Relaxed point defects in Y5Rh2Pd13 (P4/mmm)

Each is one defect in a periodic cell, named by the atoms that it adds and removes. Nearby atoms may have rearranged, and its site needn't be the most stable one. Unless it was free, the lattice is the bulk crystal's, which may come from another functional.

One interstitial B atom (BPd104Rh16Y40, net moment 2.6 μB), relaxed in r2SCAN with the lattice free:
161
Lattice="8.1893 -8.1893 0 16.3787 0 0 16.3787 -16.3787 20.3896" pbc="T T T"
Rh 8.19 -8.188 1.988
Pd 12.274 -8.188 2.03
Pd 20.485 -8.188 2.03
Y 6.158 -6.156 2.017
Y 10.222 -6.156 2.017
Y 14.345 -6.154 2.02
Y 18.414 -6.154 2.02
Pd 4.095 -4.093 2.036
Pd 8.19 -4.104 2.03
Pd 12.285 -4.093 2.036
Pd 16.379 -4.083 2.03
Y 2.033 -2.031 2.017
Y 6.156 -2.033 2.02
Y 10.225 -2.033 2.02
Y 14.347 -2.031 2.017
Rh 16.379 -8.188 2.1
Pd 12.281 -10.241 4.071
Pd 16.379 -10.249 4.06
Pd 20.478 -10.241 4.071
Pd 24.569 -10.229 4.052
Pd 10.231 -8.188 4.052
Pd 14.318 -8.188 4.06
Pd 18.441 -8.188 4.06
Pd 22.528 -8.188 4.052
Pd 8.19 -6.147 4.052
Pd 12.281 -6.135 4.071
Pd 16.379 -6.127 4.06
Pd 20.478 -6.135 4.071
Pd 6.137 -4.097 4.071
Pd 10.243 -4.097 4.071
Pd 14.327 -4.09 4.071
Pd 18.432 -4.09 4.071
Pd 12.285 -12.283 6.107
Pd 16.379 -12.286 6.105
Pd 20.474 -12.283 6.107
Pd 24.569 -12.279 6.105
Y 10.218 -10.216 6.111
Y 14.352 -10.216 6.107
Y 18.407 -10.216 6.107
Y 22.541 -10.216 6.111
Rh 8.19 -8.188 6.081
Pd 12.282 -8.188 6.105
Rh 16.379 -8.188 6.087
Pd 20.477 -8.188 6.105
Y 6.163 -6.161 6.111
Y 10.218 -6.161 6.111
Y 14.352 -6.16 6.107
Y 18.407 -6.16 6.107
Pd 16.379 -14.335 8.15
Pd 20.475 -14.329 8.146
Pd 24.569 -14.334 8.147
Pd 28.663 -14.329 8.146
Pd 14.331 -12.282 8.146
Pd 18.428 -12.282 8.146
Pd 22.52 -12.283 8.146
Pd 26.617 -12.283 8.146
Pd 12.285 -10.237 8.146
Pd 16.379 -10.231 8.147
Pd 20.474 -10.237 8.146
Pd 24.569 -10.231 8.15
Pd 10.233 -8.188 8.15
Pd 14.336 -8.188 8.147
Pd 18.423 -8.188 8.147
Pd 22.526 -8.188 8.15
Y 14.328 -14.326 10.191
Y 18.431 -14.326 10.191
Y 22.519 -14.327 10.191
Y 26.619 -14.327 10.191
Pd 12.285 -12.283 10.191
Pd 16.379 -12.282 10.191
Pd 20.474 -12.283 10.191
Pd 24.569 -12.283 10.191
Y 10.242 -10.24 10.191
Y 14.329 -10.238 10.191
Y 18.43 -10.238 10.191
Y 22.517 -10.24 10.191
Pd 8.19 -8.188 10.191
Pd 12.285 -8.188 10.191
Pd 16.379 -8.188 10.191
Pd 20.474 -8.188 10.191
Pd 18.422 -16.377 12.231
Pd 22.526 -16.377 12.234
Pd 26.612 -16.377 12.234
Pd 30.715 -16.377 12.231
Pd 16.379 -14.335 12.231
Pd 20.475 -14.329 12.235
Pd 24.569 -14.334 12.234
Pd 28.663 -14.329 12.235
Pd 14.331 -12.282 12.235
Pd 18.428 -12.282 12.235
Pd 22.52 -12.283 12.235
Pd 26.617 -12.283 12.235
Pd 12.285 -10.237 12.235
Pd 16.379 -10.231 12.234
Pd 20.474 -10.237 12.235
Pd 24.569 -10.231 12.231
Y 18.407 -18.405 14.27
Y 22.541 -18.405 14.274
Y 26.596 -18.405 14.274
Y 30.731 -18.405 14.27
Rh 16.379 -16.377 14.3
Pd 20.471 -16.377 14.276
Rh 24.569 -16.377 14.294
Pd 28.667 -16.377 14.276
Y 14.352 -14.35 14.27
Y 18.407 -14.35 14.27
Y 22.541 -14.35 14.274
Y 26.596 -14.35 14.274
Pd 12.285 -12.283 14.274
Pd 16.379 -12.286 14.276
Pd 20.474 -12.283 14.274
Pd 24.569 -12.279 14.276
Pd 22.516 -20.475 16.31
Pd 26.622 -20.475 16.31
Pd 30.705 -20.469 16.31
Pd 34.811 -20.469 16.31
Pd 20.471 -18.43 16.31
Pd 24.569 -18.439 16.321
Pd 28.667 -18.43 16.31
Pd 32.758 -18.418 16.329
Pd 18.42 -16.377 16.329
Pd 22.507 -16.377 16.321
Pd 26.63 -16.377 16.321
Pd 30.718 -16.377 16.329
Pd 16.379 -14.337 16.329
Pd 20.471 -14.325 16.31
Pd 24.569 -14.316 16.321
Pd 28.667 -14.325 16.31
Pd 20.474 -20.472 18.345
Pd 28.664 -20.472 18.345
Rh 24.569 -16.377 18.281
Y 22.537 -22.534 18.364
Y 26.601 -22.534 18.364
Y 30.724 -22.532 18.362
Y 34.793 -22.532 18.362
Pd 24.569 -20.483 18.351
Pd 32.758 -20.461 18.351
Y 18.412 -18.41 18.364
Y 22.534 -18.412 18.362
Y 26.603 -18.412 18.362
Y 30.726 -18.41 18.364
Rh 16.379 -16.377 18.393
Pd 20.463 -16.377 18.351
Pd 28.674 -16.377 18.351
Rh 24.569 -22.564 20.385
Pd 28.653 -22.515 20.385
Rh 32.758 -22.45 20.385
Pd 36.864 -22.515 20.385
Pd 22.518 -20.483 20.385
Pd 26.62 -20.483 20.385
Pd 30.707 -20.461 20.385
Pd 34.809 -20.461 20.385
Rh 24.569 -18.494 20.385
Pd 20.463 -18.429 20.385
Pd 28.674 -18.429 20.385
Rh 32.758 -18.381 20.385
Rh 18.383 -16.377 20.385
Rh 22.452 -16.377 20.385
B 24.569 -16.377 20.385
Rh 26.685 -16.377 20.385
Rh 30.755 -16.377 20.385
